Relaxed structures from a DFT study of these cases:
- MoF6 adsorbed on a full inhibitor layer of aniline (bound by aniline → C6H6N* + ½ H2; 4.5 per nm²) on bare TiN(100)
- the reaction MoF6 → MoF5* + F* at a full inhibitor layer of aniline (bound by aniline → C6H6N* + ½ H2; 4.5 per nm²) on bare TiN(100)
- the reaction MoF6 → MoF6* (between the inhibitors) at a full inhibitor layer of aniline (bound by aniline → C6H6N* + ½ H2; 4.5 per nm²) on bare TiN(100)
- the reaction [C6H5N]H* + MoF6 → [C6H5N]MoF5* + HF at a full inhibitor layer of aniline (bound by aniline → C6H6N* + ½ H2; 4.5 per nm²) on bare TiN(100)
- MoF6 adsorbed on a full inhibitor layer of aniline (bound by aniline → C6H6N* + ½ H2; 4.5 per nm²), less one molecule per cell, on bare TiN(100)
- the reaction MoF6 → MoF5* + F* at a full inhibitor layer of aniline (bound by aniline → C6H6N* + ½ H2; 4.5 per nm²), less one molecule per cell, on bare TiN(100)
- the reaction MoF6 → MoF6* (between the inhibitors) at a full inhibitor layer of aniline (bound by aniline → C6H6N* + ½ H2; 4.5 per nm²), less one molecule per cell, on bare TiN(100)
- the reaction [C6H5N]H* + MoF6 → [C6H5N]MoF5* + HF at a full inhibitor layer of aniline (bound by aniline → C6H6N* + ½ H2; 4.5 per nm²), less one molecule per cell, on bare TiN(100)

They can include metastable forms and reference structures, such as a clean host or a free molecule. Learned potentials proposed many of the starting structures, and made any amorphous part.

A slab (C42H42N87Ti80), relaxed in r2SCAN+rVV10 with the first 80 atoms held:
251
Lattice="13.3585 0 0 0 13.3585 0 0 0 27.5" pbc="T T F"
N 0 0 6
N 6.679 0 6
Ti 4.676 0.668 6
Ti 11.355 0.668 6
N 2.672 1.336 6
N 9.351 1.336 6
Ti 0.668 2.004 6
Ti 7.347 2.004 6
N 5.343 2.672 6
N 12.023 2.672 6
Ti 3.34 3.34 6
Ti 10.019 3.34 6
N 1.336 4.008 6
N 8.015 4.008 6
Ti 6.011 4.676 6
Ti 12.691 4.676 6
N 4.008 5.343 6
N 10.687 5.343 6
Ti 2.004 6.011 6
Ti 8.683 6.011 6
N 0 6.679 6
N 6.679 6.679 6
Ti 4.676 7.347 6
Ti 11.355 7.347 6
N 2.672 8.015 6
N 9.351 8.015 6
Ti 0.668 8.683 6
Ti 7.347 8.683 6
N 5.343 9.351 6
N 12.023 9.351 6
Ti 3.34 10.019 6
Ti 10.019 10.019 6
N 1.336 10.687 6
N 8.015 10.687 6
Ti 6.011 11.355 6
Ti 12.691 11.355 6
N 4.008 12.023 6
N 10.687 12.023 6
Ti 2.004 12.691 6
Ti 8.683 12.691 6
Ti 0 0 8.112
Ti 6.679 0 8.112
N 4.676 0.668 8.112
N 11.355 0.668 8.112
Ti 2.672 1.336 8.112
Ti 9.351 1.336 8.112
N 0.668 2.004 8.112
N 7.347 2.004 8.112
Ti 5.343 2.672 8.112
Ti 12.023 2.672 8.112
N 3.34 3.34 8.112
N 10.019 3.34 8.112
Ti 1.336 4.008 8.112
Ti 8.015 4.008 8.112
N 6.011 4.676 8.112
N 12.691 4.676 8.112
Ti 4.008 5.343 8.112
Ti 10.687 5.343 8.112
N 2.004 6.011 8.112
N 8.683 6.011 8.112
Ti 0 6.679 8.112
Ti 6.679 6.679 8.112
N 4.676 7.347 8.112
N 11.355 7.347 8.112
Ti 2.672 8.015 8.112
Ti 9.351 8.015 8.112
N 0.668 8.683 8.112
N 7.347 8.683 8.112
Ti 5.343 9.351 8.112
Ti 12.023 9.351 8.112
N 3.34 10.019 8.112
N 10.019 10.019 8.112
Ti 1.336 10.687 8.112
Ti 8.015 10.687 8.112
N 6.011 11.355 8.112
N 12.691 11.355 8.112
Ti 4.008 12.023 8.112
Ti 10.687 12.023 8.112
N 2.004 12.691 8.112
N 8.683 12.691 8.112
N 13.353 0.005 10.25
Ti 4.686 0.652 10.226
Ti 11.358 0.668 10.245
N 2.675 1.333 10.249
N 9.354 1.331 10.24
Ti 0.674 2.018 10.219
Ti 7.358 1.995 10.229
N 5.343 2.676 10.24
Ti 3.32 3.345 10.224
Ti 9.998 3.353 10.235
N 1.341 4.012 10.248
Ti 6.056 4.693 10.225
Ti 12.721 4.68 10.236
N 4.011 5.345 10.244
N 10.688 5.341 10.249
Ti 1.968 6.017 10.223
Ti 8.65 6.002 10.227
Ti 4.703 7.336 10.224
Ti 11.382 7.326 10.22
N 2.681 8.012 10.243
N 9.358 8.009 10.24
Ti 0.673 8.675 10.219
Ti 7.348 8.678 10.233
N 5.338 9.358 10.241
N 12.014 9.354 10.237
Ti 3.308 10.033 10.236
Ti 9.982 10.036 10.219
Ti 12.729 11.35 10.225
Ti 6.053 11.363 10.231
N 10.686 12.024 10.245
Ti 1.982 12.689 10.234
Ti 8.643 12.685 10.22
N 6.671 0.005 10.258
N 12.019 2.678 10.253
N 8.02 4 10.259
N -0.001 6.68 10.254
N 6.682 6.685 10.262
N 1.337 10.683 10.253
N 8.015 10.681 10.254
N 4.009 12.02 10.252
Ti 5.345 2.661 12.219
Ti 4.019 5.35 12.235
Ti 2.664 8.012 12.247
Ti 9.349 8.023 12.219
Ti 5.355 9.343 12.224
Ti 12.032 9.358 12.22
Ti 10.684 12.026 12.228
N 4.639 0.672 12.319
Ti 9.343 1.334 12.254
Ti 2.644 1.359 12.283
N 0.659 1.999 12.268
N 7.342 1.991 12.308
Ti 12.053 2.654 12.267
N 3.369 3.341 12.332
N 10.039 3.337 12.335
N 6.013 4.678 12.337
N 12.685 4.678 12.341
Ti 10.695 5.331 12.261
N 2.018 6.029 12.337
N 8.704 6.015 12.335
N 4.662 7.352 12.341
N 11.34 7.364 12.32
N 0.667 8.665 12.286
N 7.356 8.68 12.333
N 10.03 10.018 12.347
N 6.005 11.351 12.33
Ti 3.987 12.029 12.258
N 2.007 12.683 12.327
N 8.687 12.699 12.326
Ti 13.349 13.341 12.3
N 11.346 0.663 12.373
Ti 1.395 4.058 12.424
N 3.351 10.022 12.356
N 12.671 11.357 12.356
Ti 8.033 3.996 12.501
Ti 6.665 6.67 12.518
Ti 13.318 6.702 12.515
Ti 1.343 10.672 12.48
Ti 8.047 10.681 12.549
Ti 6.65 13.344 12.493
H 9.819 1.867 14.289
H 10.59 6.348 14.335
H 3.216 8.84 14.413
N 6.43 0.12 14.469
N 7.993 3.836 14.477
N 1.485 4.08 14.492
H 4.833 4.844 14.459
N 13.25 6.736 14.501
N 6.684 6.8 14.514
N 1.104 10.482 14.45
N 8.019 10.778 14.503
H 0.808 4.802 14.73
H 9.984 8.953 14.705
H 5.185 11.127 14.738
H 7.459 11.604 14.736
H 6.937 0.942 14.788
H 7.34 7.509 14.837
H 0.299 11.015 14.757
C 1.936 1.755 14.894
H 3.005 1.954 14.892
C 1.04 2.86 14.877
H 7.434 4.58 14.886
H 0.764 7.049 14.923
C 1.46 0.457 15.02
C 0.082 0.219 15.109
C 9.13 1.787 15.131
H 2.15 12.982 15.059
C 13.028 2.61 15.166
C 11.065 5.915 15.213
C 12.576 1.313 15.264
H 12.349 3.447 15.302
C 2.562 8.725 15.277
H 13.056 12.586 15.308
C 8.275 2.877 15.406
C 5.064 5.231 15.447
C 1.462 9.597 15.423
C 4.83 11.901 15.413
C 5.426 13.178 15.364
H 11.534 1.137 15.482
C 12.43 6.172 15.451
C 6.046 6.236 15.59
C 9.501 9.212 15.646
C 8.473 10.175 15.65
H 9.881 13.233 15.761
C 9.27 0.732 16.028
H 9.205 5.23 15.99
C 10.26 5.342 16.19
H 3.83 7.267 16.189
C 4.998 0.771 16.312
H 5.42 1.769 16.272
C 2.96 7.893 16.319
H 3.639 3.946 16.378
C 3.942 11.574 16.435
C 4.414 4.686 16.545
H 3.559 10.566 16.498
C 0.758 9.546 16.647
C 7.709 2.925 16.701
C 12.939 5.8 16.714
H 10.784 7.947 16.803
C 9.97 8.661 16.833
H 13.25 10.189 16.775
H 0.628 5.984 16.922
C 6.361 6.637 16.909
C 7.921 10.531 16.901
H 7.12 11.263 16.924
H 7.091 3.777 16.967
H 7.117 7.405 17.054
C 4.09 0.443 17.302
C 8.641 0.764 17.264
C 10.784 4.959 17.415
C 3.568 12.512 17.387
C 2.277 7.889 17.527
C 7.896 1.894 17.603
C 12.134 5.2 17.667
C 1.164 8.719 17.675
C 4.735 5.101 17.832
H 3.789 1.201 18.017
C 5.717 6.079 17.999
H 8.746 13.295 17.953
C 9.414 9.024 18.054
C 8.381 9.96 18.074
H 10.15 4.498 18.161
H 2.875 12.243 18.174
H 2.605 7.246 18.334
H 7.424 1.956 18.577
H 12.568 4.913 18.618
H 0.604 8.714 18.604
H 4.228 4.677 18.69
H 5.981 6.417 18.994
H 9.781 8.585 18.973
H 7.929 10.252 19.016

A slab (C42H42N87Ti80), relaxed in r2SCAN+rVV10 with the first 80 atoms held:
251
Lattice="13.3585 0 0 0 13.3585 0 0 0 27.5" pbc="T T F"
N 0 0 6
N 6.679 0 6
Ti 4.676 0.668 6
Ti 11.355 0.668 6
N 2.672 1.336 6
N 9.351 1.336 6
Ti 0.668 2.004 6
Ti 7.347 2.004 6
N 5.343 2.672 6
N 12.023 2.672 6
Ti 3.34 3.34 6
Ti 10.019 3.34 6
N 1.336 4.008 6
N 8.015 4.008 6
Ti 6.011 4.676 6
Ti 12.691 4.676 6
N 4.008 5.343 6
N 10.687 5.343 6
Ti 2.004 6.011 6
Ti 8.683 6.011 6
N 0 6.679 6
N 6.679 6.679 6
Ti 4.676 7.347 6
Ti 11.355 7.347 6
N 2.672 8.015 6
N 9.351 8.015 6
Ti 0.668 8.683 6
Ti 7.347 8.683 6
N 5.343 9.351 6
N 12.023 9.351 6
Ti 3.34 10.019 6
Ti 10.019 10.019 6
N 1.336 10.687 6
N 8.015 10.687 6
Ti 6.011 11.355 6
Ti 12.691 11.355 6
N 4.008 12.023 6
N 10.687 12.023 6
Ti 2.004 12.691 6
Ti 8.683 12.691 6
Ti 0 0 8.112
Ti 6.679 0 8.112
N 4.676 0.668 8.112
N 11.355 0.668 8.112
Ti 2.672 1.336 8.112
Ti 9.351 1.336 8.112
N 0.668 2.004 8.112
N 7.347 2.004 8.112
Ti 5.343 2.672 8.112
Ti 12.023 2.672 8.112
N 3.34 3.34 8.112
N 10.019 3.34 8.112
Ti 1.336 4.008 8.112
Ti 8.015 4.008 8.112
N 6.011 4.676 8.112
N 12.691 4.676 8.112
Ti 4.008 5.343 8.112
Ti 10.687 5.343 8.112
N 2.004 6.011 8.112
N 8.683 6.011 8.112
Ti 0 6.679 8.112
Ti 6.679 6.679 8.112
N 4.676 7.347 8.112
N 11.355 7.347 8.112
Ti 2.672 8.015 8.112
Ti 9.351 8.015 8.112
N 0.668 8.683 8.112
N 7.347 8.683 8.112
Ti 5.343 9.351 8.112
Ti 12.023 9.351 8.112
N 3.34 10.019 8.112
N 10.019 10.019 8.112
Ti 1.336 10.687 8.112
Ti 8.015 10.687 8.112
N 6.011 11.355 8.112
N 12.691 11.355 8.112
Ti 4.008 12.023 8.112
Ti 10.687 12.023 8.112
N 2.004 12.691 8.112
N 8.683 12.691 8.112
N 13.354 0.006 10.24
Ti 4.684 0.656 10.229
Ti 11.341 0.667 10.234
N 2.678 1.331 10.247
N 9.351 1.332 10.241
Ti 0.689 2.026 10.212
Ti 7.361 1.988 10.236
N 5.343 2.677 10.243
N 12.019 2.679 10.238
Ti 3.315 3.345 10.228
Ti 9.988 3.356 10.225
Ti 6.056 4.692 10.23
Ti 12.725 4.689 10.222
N 4.01 5.345 10.245
N 10.688 5.344 10.248
Ti 1.968 6.011 10.227
Ti 8.649 6.008 10.224
Ti 4.702 7.337 10.227
Ti 11.385 7.332 10.224
N 2.681 8.009 10.248
N 9.36 8.011 10.239
Ti 0.677 8.675 10.223
Ti 7.348 8.678 10.235
N 5.339 9.359 10.242
N 12.016 9.353 10.235
Ti 3.308 10.031 10.235
Ti 9.981 10.039 10.22
Ti 12.729 11.339 10.216
Ti 6.054 11.365 10.235
N 4.014 12.02 10.25
N 10.688 12.024 10.244
Ti 1.995 12.685 10.224
Ti 8.645 12.687 10.222
N 6.672 0.004 10.261
N 1.339 4.013 10.255
N 8.016 4 10.259
N 0.002 6.683 10.256
N 6.681 6.685 10.263
N 1.338 10.683 10.252
N 8.015 10.682 10.255
Ti 5.351 2.66 12.221
Ti 12.042 2.661 12.218
Ti 4.012 5.352 12.235
Ti 9.35 8.025 12.22
Ti 5.36 9.343 12.226
Ti 12.037 9.357 12.22
Ti 10.691 12.031 12.229
Ti 13.353 13.349 12.231
N 4.644 0.67 12.33
Ti 9.349 1.33 12.273
Ti 2.645 1.352 12.288
N 0.655 1.996 12.288
N 7.34 1.984 12.311
N 3.363 3.346 12.341
N 10.04 3.348 12.311
N 6.017 4.676 12.345
N 12.676 4.677 12.323
Ti 10.695 5.34 12.256
N 8.705 6.016 12.334
N 4.662 7.352 12.343
N 11.344 7.367 12.326
Ti 2.663 8.021 12.254
N 0.669 8.671 12.299
N 7.358 8.682 12.338
N 10.036 10.02 12.338
N 6.01 11.354 12.342
Ti 3.987 12.028 12.251
N 2 12.693 12.335
N 8.691 12.698 12.326
N 11.364 0.669 12.384
N 2.019 6.02 12.354
N 3.351 10.025 12.352
N 12.676 11.365 12.351
Ti 1.37 4.027 12.485
Ti 8.038 3.999 12.497
Ti 6.668 6.669 12.523
Ti 13.327 6.689 12.517
Ti 1.34 10.683 12.495
Ti 6.651 13.342 12.523
Ti 8.058 10.684 12.556
H 10.08 2.075 14.149
H 10.604 6.337 14.318
H 4.853 4.823 14.448
H 3.22 8.866 14.381
N 6.469 0.11 14.504
H 3.122 1.918 14.536
N 1.262 3.826 14.464
N 8.019 3.768 14.477
N 13.268 6.66 14.502
N 6.688 6.792 14.519
N 1.134 10.535 14.467
N 8.099 10.773 14.511
H 10.072 8.943 14.652
H 5.359 11.04 14.746
H 6.945 0.954 14.817
H 0.588 4.488 14.838
H 7.337 7.505 14.846
H 0.417 11.16 14.822
H 7.558 11.604 14.765
C 2.143 1.62 14.924
H 7.368 4.398 14.939
H 0.803 6.911 14.923
C 9.406 1.829 14.967
C 1.148 2.613 15.084
C 11.063 5.875 15.19
C 2.563 8.728 15.24
C 8.428 2.786 15.331
H 2.748 12.96 15.32
C 5.104 5.181 15.441
C 12.432 6.108 15.44
C 1.485 9.622 15.419
H 10.48 0.048 15.469
C 1.973 0.345 15.454
C 5.054 11.748 15.51
C 5.577 13.058 15.476
C 6.08 6.191 15.591
C 9.619 9.206 15.606
C 8.593 10.172 15.643
C 9.727 0.759 15.796
C 0.002 2.274 15.835
H 12.59 3.025 15.986
H 9.178 5.24 15.951
H 3.802 7.206 16.093
C 0.829 0.026 16.174
C 10.234 5.33 16.162
C 2.948 7.851 16.249
C 13.218 1.009 16.379
H 3.721 3.842 16.368
C 5.196 0.57 16.519
H 5.54 1.597 16.489
C 4.484 4.595 16.536
C 7.887 2.667 16.632
C 0.787 9.545 16.646
H 3.951 10.287 16.618
C 4.291 11.314 16.59
H 0.733 12.407 16.631
C 12.917 5.736 16.715
H 10.949 7.954 16.722
C 10.133 8.662 16.778
H 13.28 10.184 16.795
H 0.607 5.905 16.936
C 6.418 6.559 16.914
C 8.086 10.53 16.912
C 9.12 0.617 17.034
H 12.334 0.788 16.967
H 7.173 3.414 16.969
H 7.29 11.265 16.964
H 7.168 7.331 17.066
C 10.736 4.95 17.399
C 8.228 1.607 17.453
C 2.274 7.825 17.463
C 4.422 0.132 17.578
C 1.185 8.678 17.646
C 3.976 12.172 17.635
C 12.087 5.166 17.664
H 9.351 13.131 17.67
C 4.828 4.978 17.828
C 5.804 5.961 18
C 9.618 9.026 18.017
H 10.08 4.512 18.142
C 8.587 9.963 18.07
H 2.592 7.149 18.247
H 4.153 0.832 18.362
H 7.77 1.535 18.433
H 3.382 11.822 18.469
H 12.505 4.879 18.624
H 0.629 8.657 18.578
H 4.347 4.521 18.684
H 10.021 8.59 18.923
H 6.087 6.273 19
H 8.169 10.258 19.026

A slab (C42F6H42MoN87Ti80, net moment 0.9 μB), relaxed in r2SCAN+rVV10 with the first 80 atoms held:
258
Lattice="13.3585 0 0 0 13.3585 0 0 0 27.5" pbc="T T F"
N 0 0 6
N 6.679 0 6
Ti 4.676 0.668 6
Ti 11.355 0.668 6
N 2.672 1.336 6
N 9.351 1.336 6
Ti 0.668 2.004 6
Ti 7.347 2.004 6
N 5.343 2.672 6
N 12.023 2.672 6
Ti 3.34 3.34 6
Ti 10.019 3.34 6
N 1.336 4.008 6
N 8.015 4.008 6
Ti 6.011 4.676 6
Ti 12.691 4.676 6
N 4.008 5.343 6
N 10.687 5.343 6
Ti 2.004 6.011 6
Ti 8.683 6.011 6
N 0 6.679 6
N 6.679 6.679 6
Ti 4.676 7.347 6
Ti 11.355 7.347 6
N 2.672 8.015 6
N 9.351 8.015 6
Ti 0.668 8.683 6
Ti 7.347 8.683 6
N 5.343 9.351 6
N 12.023 9.351 6
Ti 3.34 10.019 6
Ti 10.019 10.019 6
N 1.336 10.687 6
N 8.015 10.687 6
Ti 6.011 11.355 6
Ti 12.691 11.355 6
N 4.008 12.023 6
N 10.687 12.023 6
Ti 2.004 12.691 6
Ti 8.683 12.691 6
Ti 0 0 8.112
Ti 6.679 0 8.112
N 4.676 0.668 8.112
N 11.355 0.668 8.112
Ti 2.672 1.336 8.112
Ti 9.351 1.336 8.112
N 0.668 2.004 8.112
N 7.347 2.004 8.112
Ti 5.343 2.672 8.112
Ti 12.023 2.672 8.112
N 3.34 3.34 8.112
N 10.019 3.34 8.112
Ti 1.336 4.008 8.112
Ti 8.015 4.008 8.112
N 6.011 4.676 8.112
N 12.691 4.676 8.112
Ti 4.008 5.343 8.112
Ti 10.687 5.343 8.112
N 2.004 6.011 8.112
N 8.683 6.011 8.112
Ti 0 6.679 8.112
Ti 6.679 6.679 8.112
N 4.676 7.347 8.112
N 11.355 7.347 8.112
Ti 2.672 8.015 8.112
Ti 9.351 8.015 8.112
N 0.668 8.683 8.112
N 7.347 8.683 8.112
Ti 5.343 9.351 8.112
Ti 12.023 9.351 8.112
N 3.34 10.019 8.112
N 10.019 10.019 8.112
Ti 1.336 10.687 8.112
Ti 8.015 10.687 8.112
N 6.011 11.355 8.112
N 12.691 11.355 8.112
Ti 4.008 12.023 8.112
Ti 10.687 12.023 8.112
N 2.004 12.691 8.112
N 8.683 12.691 8.112
N 13.353 0.005 10.249
Ti 4.685 0.652 10.226
Ti 11.359 0.668 10.247
N 9.355 1.33 10.243
Ti 0.673 2.016 10.216
Ti 7.359 1.994 10.229
N 5.343 2.677 10.241
Ti 3.319 3.344 10.223
Ti 10 3.353 10.237
N 1.341 4.013 10.247
Ti 6.057 4.695 10.222
Ti 12.721 4.681 10.237
N 4.011 5.345 10.244
Ti 1.968 6.02 10.221
Ti 8.652 6.002 10.227
Ti 4.702 7.336 10.225
Ti 11.383 7.326 10.221
N 2.681 8.012 10.247
N 9.359 8.009 10.242
Ti 0.674 8.674 10.221
Ti 7.349 8.678 10.232
N 5.338 9.359 10.24
N 12.014 9.355 10.239
Ti 3.306 10.032 10.234
Ti 9.981 10.037 10.219
Ti 6.054 11.364 10.228
Ti 12.73 11.352 10.224
N 10.686 12.024 10.249
Ti 1.979 12.69 10.235
Ti 8.643 12.685 10.222
N 6.672 0.005 10.256
N 2.675 1.332 10.251
N 12.019 2.678 10.256
N 8.021 4 10.256
N 10.689 5.34 10.253
N -0.001 6.68 10.253
N 6.682 6.686 10.26
N 1.336 10.683 10.252
N 8.015 10.681 10.25
N 4.009 12.02 10.252
Ti 5.344 2.66 12.219
Ti 4.022 5.352 12.236
Ti 9.349 8.026 12.223
Ti 5.357 9.342 12.223
Ti 12.031 9.359 12.224
Ti 10.684 12.025 12.238
N 4.638 0.673 12.317
Ti 9.342 1.335 12.265
Ti 2.642 1.361 12.295
N 0.661 1.999 12.253
N 7.341 1.989 12.303
Ti 12.058 2.651 12.28
N 3.37 3.343 12.33
N 10.039 3.337 12.333
N 6.013 4.681 12.329
N 12.687 4.68 12.338
Ti 10.696 5.332 12.271
N 2.018 6.029 12.335
N 8.704 6.016 12.332
N 4.663 7.353 12.341
N 11.341 7.365 12.318
Ti 2.664 8.014 12.262
N 0.666 8.663 12.288
N 7.355 8.677 12.331
N 3.351 10.026 12.345
N 10.029 10.018 12.341
N 6.005 11.352 12.321
Ti 3.987 12.031 12.26
N 2.009 12.68 12.322
N 8.685 12.698 12.328
Ti 13.348 13.338 12.319
N 11.343 0.662 12.366
Ti 1.399 4.063 12.429
N 12.672 11.357 12.35
Ti 8.03 3.996 12.51
Ti 6.667 6.672 12.534
Ti 13.319 6.703 12.535
Ti 1.339 10.674 12.501
Ti 6.65 13.345 12.513
Ti 8.043 10.68 12.567
H 9.831 1.887 14.281
H 10.572 6.362 14.335
H 4.836 4.814 14.447
H 3.278 8.866 14.368
N 1.11 10.454 14.442
N 6.41 0.097 14.463
N 7.968 3.816 14.459
N 1.485 4.081 14.484
N 13.236 6.706 14.503
N 6.684 6.778 14.515
N 8.007 10.743 14.497
H 0.806 4.799 14.726
H 9.959 8.902 14.676
H 5.188 11.088 14.724
H 7.465 11.578 14.745
H 6.943 0.889 14.816
C 1.032 2.852 14.833
H 7.344 7.481 14.847
H 0.328 10.986 14.809
C 1.467 0.454 14.949
C 1.94 1.756 14.857
H 3.004 1.966 14.919
H 7.406 4.553 14.876
H 0.739 7.031 14.941
C 0.087 0.203 14.962
H 2.159 12.983 15.03
C 12.57 1.289 15.129
C 9.116 1.767 15.098
C 13.012 2.591 15.074
H 12.33 3.42 15.239
C 11.047 5.87 15.182
C 2.587 8.667 15.188
H 13.057 12.58 15.19
H 11.533 1.086 15.344
C 5.395 13.142 15.349
C 8.245 2.841 15.38
C 5.074 5.19 15.438
C 12.412 6.106 15.433
C 1.467 9.504 15.361
C 4.811 11.861 15.389
C 6.053 6.194 15.59
C 9.463 9.136 15.617
C 8.447 10.108 15.64
H 9.919 13.231 15.752
H 9.182 5.176 15.941
C 9.266 0.707 15.988
C 10.24 5.262 16.137
H 3.871 7.202 16.068
C 2.98 7.796 16.202
C 4.955 0.731 16.294
H 5.375 1.73 16.26
H 3.65 3.898 16.366
C 3.914 11.527 16.402
C 4.426 4.637 16.533
C 0.723 9.367 16.55
H 3.535 10.516 16.462
F 11.47 11.719 16.612
C 7.656 2.87 16.66
C 12.922 5.674 16.675
H 13.194 9.973 16.679
H 10.764 7.884 16.769
C 9.939 8.584 16.8
H 7.029 3.714 16.928
H 0.612 5.84 16.888
C 6.374 6.587 16.908
C 7.896 10.457 16.888
H 7.108 11.203 16.919
H 7.128 7.355 17.057
C 8.608 0.716 17.209
C 4.039 0.394 17.274
C 10.766 4.814 17.339
C 2.269 7.721 17.389
C 3.525 12.46 17.351
C 7.842 1.828 17.552
C 12.117 5.03 17.598
C 1.128 8.509 17.551
F 0.419 12.284 17.719
C 4.75 5.043 17.822
F 11.817 0.638 17.907
H 8.74 13.254 17.9
H 3.723 1.145 17.989
C 5.732 6.019 17.995
C 9.392 8.947 18.023
H 10.133 4.318 18.063
C 8.361 9.882 18.057
H 2.815 12.193 18.121
H 2.602 7.057 18.178
Mo 12.026 12.207 18.398
H 7.363 1.873 18.523
H 12.55 4.689 18.532
H 0.544 8.461 18.462
H 4.246 4.612 18.678
F 12.222 10.398 18.819
H 9.79 8.533 18.941
H 5.998 6.35 18.993
H 7.937 10.188 19.005
F 10.277 12.072 19.042
F 12.649 12.745 20.077
